Relaxed crystal structures

Cu8Hg3Ge4RuTe8S8 (Imm2), relaxed in r2SCAN:
{"group": "Imm2", "cell": {"a": 8.206, "b": 16.427, "c": 11.175}, "sites": [["Cu", "8e", 0.2407, 0.3773, 0], ["Cu", "8e", 0.2471, 0.3807, 0.4828], ["Hg", "2a", 0, 0, 0.2034], ["Hg", "4d", 0, 0.2501, 0.7117], ["Ge", "2a", 0, 0, 0.7055], ["Ge", "2b", 0, 0.5, 0.705], ["Ge", "4d", 0, 0.2439, 0.2035], ["Ru", "2b", 0, 0.5, 0.1778], ["Te", "4c", 0.2637, 0, 0.3564], ["Te", "4c", 0.2695, 0, 0.835], ["Te", "8e", 0.2337, 0.2478, 0.3618], ["S", "4d", 0, 0.1118, 0.5837], ["S", "4d", 0, 0.1318, 0.0711], ["S", "4d", 0, 0.371, 0.1008], ["S", "4d", 0, 0.3885, 0.5827]]}

AgCu8Hg4Ge3Te8S8 (Imm2), relaxed in r2SCAN:
{"group": "Imm2", "cell": {"a": 8.21, "b": 16.344, "c": 11.543}, "sites": [["Ag", "2a", 0, 0, 0], ["Cu", "8e", 0.2442, 0.3703, 0.3021], ["Cu", "8e", 0.248, 0.378, 0.8123], ["Hg", "2a", 0, 0, 0.5293], ["Hg", "2b", 0, 0.5, 0.55], ["Hg", "4d", 0, 0.2386, 0.0129], ["Ge", "2b", 0, 0.5, 0.021], ["Ge", "4d", 0, 0.2525, 0.5231], ["Te", "4c", 0.218, 0, 0.1796], ["Te", "4c", 0.2681, 0, 0.6736], ["Te", "8e", 0.2426, 0.2554, 0.6689], ["S", "4d", 0, 0.1229, 0.8764], ["S", "4d", 0, 0.1393, 0.4041], ["S", "4d", 0, 0.3641, 0.4025], ["S", "4d", 0, 0.3868, 0.905]]}

Cu8Hg3Ge4OsTe8S8 (Imm2), relaxed in r2SCAN:
{"group": "Imm2", "cell": {"a": 8.208, "b": 16.499, "c": 11.208}, "sites": [["Cu", "8e", 0.2432, 0.3788, 0], ["Cu", "8e", 0.2457, 0.3793, 0.4845], ["Hg", "2a", 0, 0, 0.1996], ["Hg", "4d", 0, 0.2511, 0.7172], ["Ge", "2a", 0, 0, 0.706], ["Ge", "2b", 0, 0.5, 0.7059], ["Ge", "4d", 0, 0.2439, 0.2007], ["Os", "2b", 0, 0.5, 0.1854], ["Te", "4c", 0.2609, 0, 0.3545], ["Te", "4c", 0.2685, 0, 0.8389], ["Te", "8e", 0.2315, 0.2469, 0.3639], ["S", "4d", 0, 0.1122, 0.5866], ["S", "4d", 0, 0.1296, 0.0704], ["S", "4d", 0, 0.3776, 0.0988], ["S", "4d", 0, 0.3884, 0.5844]]}

Cu8Hg3AuGe4Te8S8 (Cm), relaxed in r2SCAN:
{"group": "Cm", "cell": {"a": 19.94, "b": 8.27, "c": 11.207, "beta": 123.79}, "sites": [["Cu", "4b", 0, 0.245, 0], ["Cu", "4b", 0.0022, 0.2491, 0.5105], ["Cu", "4b", 0.2478, 0.2484, 0.757], ["Cu", "4b", 0.2503, 0.2527, 0.2561], ["Hg", "2a", 0.3846, 0, 0.6689], ["Hg", "2a", 0.6338, 0, 0.4197], ["Hg", "2a", 0.8818, 0, 0.1655], ["Au", "2a", 0.1692, 0, 0.9454], ["Ge", "2a", 0.1289, 0, 0.4216], ["Ge", "2a", 0.3831, 0, 0.1784], ["Ge", "2a", 0.6285, 0, 0.9187], ["Ge", "2a", 0.8767, 0, 0.6753], ["Te", "4b", 0.1243, 0.2334, 0.2624], ["Te", "4b", 0.1244, 0.2532, 0.7714], ["Te", "4b", 0.3748, 0.2692, 0.5158], ["Te", "4b", 0.3764, 0.2319, 0.0153], ["S", "2a", 0.0162, 0, 0.4307], ["S", "2a", 0.2402, 0, 0.6517], ["S", "2a", 0.2735, 0, 0.1953], ["S", "2a", 0.4941, 0, 0.4101], ["S", "2a", 0.5171, 0, 0.9321], ["S", "2a", 0.74, 0, 0.1505], ["S", "2a", 0.763, 0, 0.6825], ["S", "2a", 0.9888, 0, 0.8953]]}

Cu8Hg4PdGe3Te8S8 (Imm2), relaxed in r2SCAN:
{"group": "Imm2", "cell": {"a": 8.231, "b": 16.673, "c": 11.155}, "sites": [["Cu", "8e", 0.2487, 0.121, 0], ["Cu", "8e", 0.2493, 0.1288, 0.4929], ["Hg", "2a", 0, 0, 0.773], ["Hg", "2b", 0, 0.5, 0.7534], ["Hg", "4d", 0, 0.2541, 0.292], ["Pd", "2a", 0, 0, 0.3148], ["Ge", "2b", 0, 0.5, 0.2811], ["Ge", "4d", 0, 0.2487, 0.7802], ["Te", "4c", 0.2083, 0, 0.1362], ["Te", "4c", 0.2675, 0, 0.6241], ["Te", "8e", 0.2413, 0.2517, 0.6311], ["S", "4d", 0, 0.1246, 0.4085], ["S", "4d", 0, 0.137, 0.9015], ["S", "4d", 0, 0.3604, 0.8983], ["S", "4d", 0, 0.3919, 0.4087]]}
